Relaxed structures: Fm-3m NbN(100) on Pm-3m KMgF3(100)

8 cells of NbN(100) on 5 of KMgF3(100), with [010] along [012]; the film is strained by +0.3% and +0.3% in the plane and +0.2% along its normal. The learned potential PET-MAD placed the film on the substrate, for up to three pairs of terminations. DFT then relaxed up to 6 Å on each side of the interface, with the rest of the substrate held and the rest of the film rigid, and the same atoms of each slab alone.

The interface (75 F, 25 K, 25 Mg, 48 N and 48 Nb atoms), relaxed in r2SCAN+rVV10:
221
Lattice="3.95 7.9 0 -7.9 3.95 0 0 0 44.8" pbc="T T F"
F -1.979 1.975 6.595
F -5.929 5.925 6.595
F -1.979 5.925 6.595
F 1.971 5.925 6.595
F -1.979 9.875 6.595
K -3.951 3.949 6.67
K -0.001 3.949 6.67
K -3.951 7.899 6.67
K -0.001 7.899 6.67
K 3.949 7.899 6.67
Mg -1.978 1.975 8.574
F -0.002 1.975 8.589
F -5.926 3.95 8.59
F -1.976 3.95 8.59
F 1.974 3.95 8.59
Mg -5.928 5.925 8.574
F -3.952 5.925 8.589
Mg -1.978 5.925 8.574
F -0.002 5.925 8.589
Mg 1.972 5.925 8.574
F -1.976 7.9 8.59
F 1.974 7.9 8.59
F -3.952 9.875 8.589
Mg -1.978 9.875 8.574
F -0.002 9.875 8.589
F -1.977 1.975 10.566
K -3.953 3.946 10.578
K -0.003 3.946 10.578
F -5.927 5.925 10.566
F -1.977 5.925 10.566
F 1.973 5.925 10.566
K -3.953 7.896 10.578
K -0.003 7.896 10.578
K 3.947 7.896 10.578
F -1.977 9.875 10.566
F -3.95 1.975 12.552
Mg -1.975 1.975 12.552
F 0 1.975 12.552
F -5.925 3.95 12.552
F -1.975 3.95 12.552
F 1.975 3.95 12.552
Mg -5.925 5.925 12.552
F -3.95 5.925 12.552
Mg -1.975 5.925 12.552
F 0 5.925 12.552
Mg 1.975 5.925 12.552
F -1.975 7.9 12.552
F 1.975 7.9 12.552
F -3.95 9.875 12.552
Mg -1.975 9.875 12.552
K 0 0 14.527
F -1.975 1.975 14.527
K -3.95 3.95 14.527
K 0 3.95 14.527
F -5.925 5.925 14.527
F -1.975 5.925 14.527
F 1.975 5.925 14.527
K -3.95 7.9 14.527
K 0 7.9 14.527
F -1.975 9.875 14.527
F -3.95 1.975 16.502
Mg -1.975 1.975 16.502
F 0 1.975 16.502
F -5.925 3.95 16.502
F -1.975 3.95 16.502
F 1.975 3.95 16.502
Mg -5.925 5.925 16.502
F -3.95 5.925 16.502
Mg -1.975 5.925 16.502
F 0 5.925 16.502
Mg 1.975 5.925 16.502
F -1.975 7.9 16.502
F 1.975 7.9 16.502
F -3.95 9.875 16.502
Mg -1.975 9.875 16.502
K 0 0 18.477
F -1.975 1.975 18.477
K -3.95 3.95 18.477
K 0 3.95 18.477
F -5.925 5.925 18.477
F -1.975 5.925 18.477
F 1.975 5.925 18.477
K -3.95 7.9 18.477
K 0 7.9 18.477
F -1.975 9.875 18.477
Mg -1.994 1.969 20.445
F -5.928 3.963 20.44
Mg -1.956 5.928 20.445
F 0.006 5.93 20.41
F -5.923 7.89 20.443
F -0.01 9.871 20.418
F -0.012 1.97 20.486
F -1.975 3.948 20.451
Mg -5.921 5.925 20.455
F -3.933 5.928 20.477
Mg 1.962 5.909 20.486
F -1.978 7.917 20.503
F 1.978 7.885 20.493
F -3.953 9.875 20.518
Mg -1.967 9.896 20.487
F -2.133 1.978 22.412
K -0.021 3.899 22.447
F -5.895 5.929 22.435
F -1.817 5.902 22.412
K -3.936 7.913 22.431
K 3.937 7.883 22.437
K -3.923 3.993 22.467
F 1.847 5.799 22.501
K -0.004 7.907 22.481
F -1.881 10.036 22.503
F -0.021 1.927 24.206
F -2.035 7.943 24.248
Mg -1.999 1.906 24.33
F -3.894 5.96 24.259
Mg -1.925 5.987 24.331
F 2.056 7.857 24.301
F -3.971 9.844 24.257
F -1.958 3.94 24.366
Mg -5.91 5.949 24.387
Mg 2.009 5.893 24.518
Mg -2.054 9.912 24.514
F 1.752 3.894 24.677
F -5.799 4.049 24.736
F 0.029 6.124 24.801
F -0.067 9.718 24.764
N 2.344 5.59 26.767
N -2.533 10.264 26.789
N -4.652 6.425 26.934
N 0.408 1.552 27.03
N -3.557 3.516 26.988
N -0.647 4.492 27.064
N -1.64 7.405 27.086
N 1.414 8.461 27.07
Nb 1.43 3.628 27.189
Nb -5.639 4.355 27.184
Nb 0.316 6.355 27.201
Nb 3.421 7.442 27.217
Nb -3.625 8.405 27.209
Nb -0.45 9.496 27.201
Nb -1.537 2.578 27.317
Nb -2.76 5.453 27.291
Nb 2.242 5.446 29.117
Nb -2.638 10.494 29.116
Nb -4.462 6.473 29.205
Nb 0.42 1.389 29.275
N -1.458 2.554 29.335
Nb -3.548 3.345 29.257
N 1.412 3.371 29.274
N -5.44 4.489 29.291
Nb -0.479 4.536 29.317
N -2.541 5.302 29.323
N 0.337 6.602 29.289
Nb -1.758 7.361 29.31
N 3.199 7.415 29.273
N -3.631 8.541 29.261
Nb 1.308 8.573 29.303
N -0.779 9.34 29.271
N -3.655 3.62 31.443
N 2.506 5.504 31.356
N -4.731 6.414 31.417
Nb -3.529 8.29 31.448
Nb -0.483 9.431 31.446
N -2.528 10.255 31.363
N 0.306 1.682 31.462
Nb -1.775 2.429 31.473
Nb 1.298 3.666 31.476
Nb -5.742 4.42 31.487
N -0.796 4.432 31.48
Nb -2.672 5.633 31.47
Nb 0.455 6.275 31.463
N -1.437 7.465 31.48
Nb 3.513 7.479 31.455
N 1.417 8.252 31.47
Nb 0.366 1.518 33.623
N -1.609 2.505 33.623
Nb -3.584 3.493 33.623
N 1.353 3.493 33.623
N -5.559 4.48 33.623
Nb -0.622 4.48 33.623
N -2.597 5.468 33.623
Nb 2.341 5.468 33.623
Nb -4.572 6.455 33.623
N 0.366 6.455 33.623
Nb -1.609 7.443 33.623
N 3.328 7.443 33.623
N -3.584 8.43 33.623
Nb 1.353 8.43 33.623
N -0.622 9.418 33.623
Nb -2.597 10.405 33.623
N 0.366 1.517 35.786
N -3.584 3.492 35.786
N -0.622 4.479 35.786
N 2.341 5.467 35.786
N -4.572 6.454 35.786
N -1.609 7.442 35.786
N 1.353 8.429 35.786
N -2.597 10.404 35.786
Nb -1.608 2.504 35.971
Nb 1.355 3.491 35.971
Nb -5.558 4.479 35.971
Nb -2.596 5.466 35.971
Nb 0.367 6.454 35.971
Nb 3.33 7.441 35.971
Nb -3.583 8.429 35.971
Nb -0.62 9.416 35.971
Nb 0.375 1.517 37.892
Nb -3.575 3.492 37.892
Nb -0.612 4.479 37.892
Nb 2.35 5.467 37.892
Nb -4.562 6.454 37.892
Nb -1.6 7.442 37.892
Nb 1.363 8.429 37.892
Nb -2.587 10.404 37.892
N -1.598 2.505 38.166
N 1.365 3.492 38.166
N -5.548 4.48 38.166
N -2.585 5.467 38.166
N 0.377 6.455 38.166
N 3.34 7.442 38.166
N -3.573 8.43 38.166
N -0.61 9.417 38.166

The strained slab of Fm-3m NbN(100) alone (48 N and 48 Nb atoms), relaxed in r2SCAN+rVV10:
96
Lattice="3.95 7.9 0 -7.9 3.95 0 0 0 25.6" pbc="T T F"
N 0.376 1.525 7.194
N -3.575 3.5 7.196
N -0.623 4.465 7.193
N 2.367 5.466 7.204
N -4.573 6.44 7.194
N -1.582 7.441 7.202
N 1.369 8.408 7.205
N -2.581 10.383 7.204
Nb -1.627 2.481 7.513
Nb 1.361 3.519 7.513
Nb -5.578 4.456 7.513
Nb -2.588 5.495 7.513
Nb 0.382 6.404 7.515
Nb 3.378 7.457 7.515
Nb -3.567 8.379 7.515
Nb -0.573 9.432 7.515
Nb 0.425 1.379 9.505
Nb -3.525 3.354 9.506
Nb -0.478 4.515 9.505
Nb 2.217 5.42 9.511
Nb -4.428 6.489 9.505
Nb -1.733 7.395 9.51
Nb 1.315 8.557 9.511
Nb -2.635 10.531 9.511
N -1.446 2.539 9.557
N 1.422 3.341 9.557
N -5.396 4.514 9.557
N -2.529 5.316 9.557
N 0.318 6.594 9.559
N 3.187 7.396 9.559
N -3.632 8.569 9.559
N -0.763 9.371 9.559
N 0.312 1.664 11.696
Nb -1.763 2.451 11.736
N -3.638 3.639 11.696
Nb 1.302 3.646 11.737
Nb -5.713 4.426 11.737
N -0.772 4.433 11.696
N 2.513 5.501 11.699
Nb -2.648 5.621 11.737
Nb 0.438 6.286 11.737
N -4.723 6.408 11.696
N -1.437 7.476 11.699
Nb 3.505 7.484 11.737
Nb -3.512 8.261 11.737
N 1.428 8.27 11.7
Nb -0.446 9.459 11.737
N -2.522 10.244 11.699
Nb 0.374 1.512 13.889
N -1.601 2.5 13.889
Nb -3.576 3.487 13.889
N 1.362 3.487 13.889
N -5.551 4.475 13.889
Nb -0.613 4.475 13.889
N -2.588 5.462 13.889
Nb 2.349 5.462 13.889
Nb -4.563 6.45 13.889
N 0.374 6.45 13.889
Nb -1.601 7.437 13.889
N 3.337 7.437 13.889
N -3.576 8.425 13.889
Nb 1.362 8.425 13.889
N -0.613 9.412 13.889
Nb -2.588 10.4 13.889
N 0.374 1.511 16.052
N -3.576 3.486 16.052
N -0.613 4.473 16.052
N 2.349 5.461 16.052
N -4.563 6.448 16.052
N -1.601 7.436 16.052
N 1.362 8.423 16.052
N -2.588 10.398 16.052
Nb -1.599 2.498 16.237
Nb 1.363 3.486 16.237
Nb -5.55 4.473 16.237
Nb -2.587 5.461 16.237
Nb 0.376 6.448 16.237
Nb 3.338 7.436 16.237
Nb -3.575 8.423 16.237
Nb -0.612 9.411 16.237
Nb 0.384 1.511 18.159
Nb -3.566 3.486 18.159
Nb -0.604 4.473 18.159
Nb 2.359 5.461 18.159
Nb -4.554 6.448 18.159
Nb -1.591 7.436 18.159
Nb 1.371 8.423 18.159
Nb -2.579 10.398 18.159
N -1.589 2.499 18.432
N 1.373 3.486 18.432
N -5.539 4.474 18.432
N -2.577 5.461 18.432
N 0.386 6.449 18.432
N 3.348 7.436 18.432
N -3.564 8.424 18.432
N -0.602 9.411 18.432

The interface (75 F, 25 K, 25 Mg, 48 N and 48 Nb atoms), relaxed in r2SCAN+rVV10:
221
Lattice="3.95 7.9 0 -7.9 3.95 0 0 0 44.8" pbc="T T F"
F -3.953 1.976 6.506
F -0.003 1.976 6.506
F -5.934 3.95 6.506
F -1.984 3.95 6.506
F 1.966 3.949 6.506
F -3.953 5.926 6.506
F -0.003 5.926 6.506
F -1.984 7.899 6.506
F 1.966 7.899 6.506
F -3.953 9.876 6.506
Mg -1.979 1.976 6.615
Mg -5.929 5.926 6.615
Mg -1.979 5.926 6.615
Mg 1.971 5.926 6.615
Mg -1.979 9.876 6.615
K -3.953 3.949 8.5
K -0.003 3.949 8.5
K -3.953 7.899 8.5
K -0.003 7.899 8.5
K 3.947 7.899 8.5
F -1.976 1.975 8.555
F -5.926 5.925 8.555
F -1.976 5.925 8.555
F 1.974 5.925 8.555
F -1.976 9.875 8.555
Mg -1.974 1.976 10.535
F -0.002 1.974 10.527
F -5.929 3.951 10.528
F -1.979 3.95 10.528
F 1.971 3.95 10.528
Mg -5.924 5.926 10.535
F -3.952 5.925 10.527
Mg -1.974 5.926 10.535
F -0.002 5.924 10.527
Mg 1.976 5.926 10.535
F -1.979 7.901 10.528
F 1.971 7.901 10.528
F -3.952 9.874 10.527
Mg -1.974 9.876 10.535
F -0.002 9.874 10.527
K 0 0 12.516
F -1.975 1.975 12.516
K -3.95 3.95 12.516
K 0 3.95 12.516
F -5.925 5.925 12.516
F -1.975 5.925 12.516
F 1.975 5.925 12.516
K -3.95 7.9 12.516
K 0 7.9 12.516
F -1.975 9.875 12.516
F -3.95 1.975 14.491
Mg -1.975 1.975 14.491
F 0 1.975 14.491
F -5.925 3.95 14.491
F -1.975 3.95 14.491
F 1.975 3.95 14.491
Mg -5.925 5.925 14.491
F -3.95 5.925 14.491
Mg -1.975 5.925 14.491
F 0 5.925 14.491
Mg 1.975 5.925 14.491
F -1.975 7.9 14.491
F 1.975 7.9 14.491
F -3.95 9.875 14.491
Mg -1.975 9.875 14.491
K 0 0 16.466
F -1.975 1.975 16.466
K -3.95 3.95 16.466
K 0 3.95 16.466
F -5.925 5.925 16.466
F -1.975 5.925 16.466
F 1.975 5.925 16.466
K -3.95 7.9 16.466
K 0 7.9 16.466
F -1.975 9.875 16.466
F -3.95 1.975 18.441
Mg -1.975 1.975 18.441
F 0 1.975 18.441
F -5.925 3.95 18.441
F -1.975 3.95 18.441
F 1.975 3.95 18.441
Mg -5.925 5.925 18.441
F -3.95 5.925 18.441
Mg -1.975 5.925 18.441
F 0 5.925 18.441
Mg 1.975 5.925 18.441
F -1.975 7.9 18.441
F 1.975 7.9 18.441
F -3.95 9.875 18.441
Mg -1.975 9.875 18.441
F -1.983 1.993 20.427
K -3.952 3.949 20.417
K -0.004 3.953 20.412
F -5.924 5.912 20.428
F -1.974 5.925 20.431
F 1.982 5.925 20.418
K -3.943 7.895 20.413
K -0.009 7.905 20.411
F -1.984 9.871 20.433
K -3.95 11.848 20.413
Mg -1.994 1.991 22.422
F -0.011 1.983 22.407
F -5.944 3.925 22.417
F -1.97 3.967 22.414
Mg -5.922 5.912 22.415
F -3.93 5.91 22.403
Mg -1.958 5.931 22.439
F 0.006 5.927 22.368
Mg 1.978 5.934 22.405
F -5.919 7.899 22.383
F -1.979 7.895 22.393
F 1.973 7.916 22.366
F -3.953 9.872 22.396
Mg -1.994 9.857 22.446
F -0.029 9.884 22.394
K -3.965 3.927 24.287
K 0.05 4 24.258
K -3.934 7.859 24.281
K 0.001 7.92 24.282
K 3.885 7.899 24.271
F -2.09 2.008 24.385
F -5.882 5.886 24.351
F 1.971 5.98 24.366
F -1.859 5.989 24.472
F -2.044 9.753 24.5
N -2.263 4.25 27.045
N -5.15 3.337 27.103
N 0.664 5.289 27.085
N -3.271 7.306 27.119
N -4.214 10.229 27.059
N -1.207 1.301 27.166
N -6.213 6.292 27.242
N -0.258 8.238 27.157
Nb -1.377 6.219 27.349
Nb -2.26 9.366 27.33
Nb -3.137 2.276 27.408
Nb -4.194 5.285 27.44
Nb 1.737 7.191 27.403
Nb -0.272 3.349 27.463
Nb -7.15 4.272 27.473
Nb -5.274 8.264 27.45
Nb -1.408 1.307 29.442
Nb -5.329 3.301 29.399
Nb -2.278 4.43 29.364
Nb 0.753 5.19 29.398
N -1.115 6.33 29.435
Nb -3.173 7.174 29.396
Nb -0.136 8.307 29.414
N -2.183 9.131 29.416
Nb -4.096 10.278 29.384
N -3.302 2.485 29.457
N -0.405 3.279 29.491
N -7.25 4.461 29.508
N -4.344 5.274 29.485
Nb -6.229 6.426 29.503
N 1.754 7.141 29.459
N -5.056 8.312 29.484
N -1.099 1.385 31.627
Nb -3.182 2.194 31.634
N -5.038 3.38 31.598
Nb -0.099 3.372 31.648
N -2.177 4.167 31.578
N 0.638 5.454 31.593
Nb -1.437 6.252 31.645
Nb 1.633 7.428 31.641
N -3.298 7.452 31.598
Nb -5.377 8.234 31.65
N -0.437 8.226 31.611
Nb -2.3 9.414 31.642
N -4.381 10.203 31.589
Nb -7.108 4.135 31.653
Nb -4.026 5.369 31.65
N -6.12 6.127 31.66
Nb -1.25 1.351 33.798
N -3.225 2.338 33.798
Nb -5.2 3.326 33.798
N -0.263 3.326 33.798
N -7.175 4.313 33.798
Nb -2.238 4.313 33.798
N -4.213 5.301 33.798
Nb 0.725 5.301 33.798
Nb -6.188 6.288 33.798
N -1.25 6.288 33.798
Nb -3.225 7.276 33.798
N 1.712 7.276 33.798
N -5.2 8.263 33.798
Nb -0.263 8.263 33.798
N -2.238 9.251 33.798
Nb -4.213 10.238 33.798
N -1.25 1.35 35.961
N -5.2 3.325 35.961
N -2.238 4.312 35.961
N 0.725 5.3 35.961
N -6.188 6.287 35.961
N -3.225 7.275 35.961
N -0.263 8.262 35.961
N -4.213 10.237 35.961
Nb -3.224 2.337 36.146
Nb -0.261 3.324 36.146
Nb -7.174 4.312 36.146
Nb -4.211 5.299 36.146
Nb -1.249 6.287 36.146
Nb 1.714 7.274 36.146
Nb -5.199 8.262 36.146
Nb -2.236 9.249 36.146
Nb -1.241 1.349 38.067
Nb -5.191 3.324 38.067
Nb -2.228 4.312 38.067
Nb 0.734 5.299 38.067
Nb -6.178 6.287 38.067
Nb -3.216 7.274 38.067
Nb -0.253 8.262 38.067
Nb -4.203 10.237 38.067
N -3.214 2.338 38.341
N -0.251 3.325 38.341
N -7.164 4.313 38.341
N -4.201 5.3 38.341
N -1.239 6.288 38.341
N 1.724 7.275 38.341
N -5.189 8.263 38.341
N -2.226 9.25 38.341
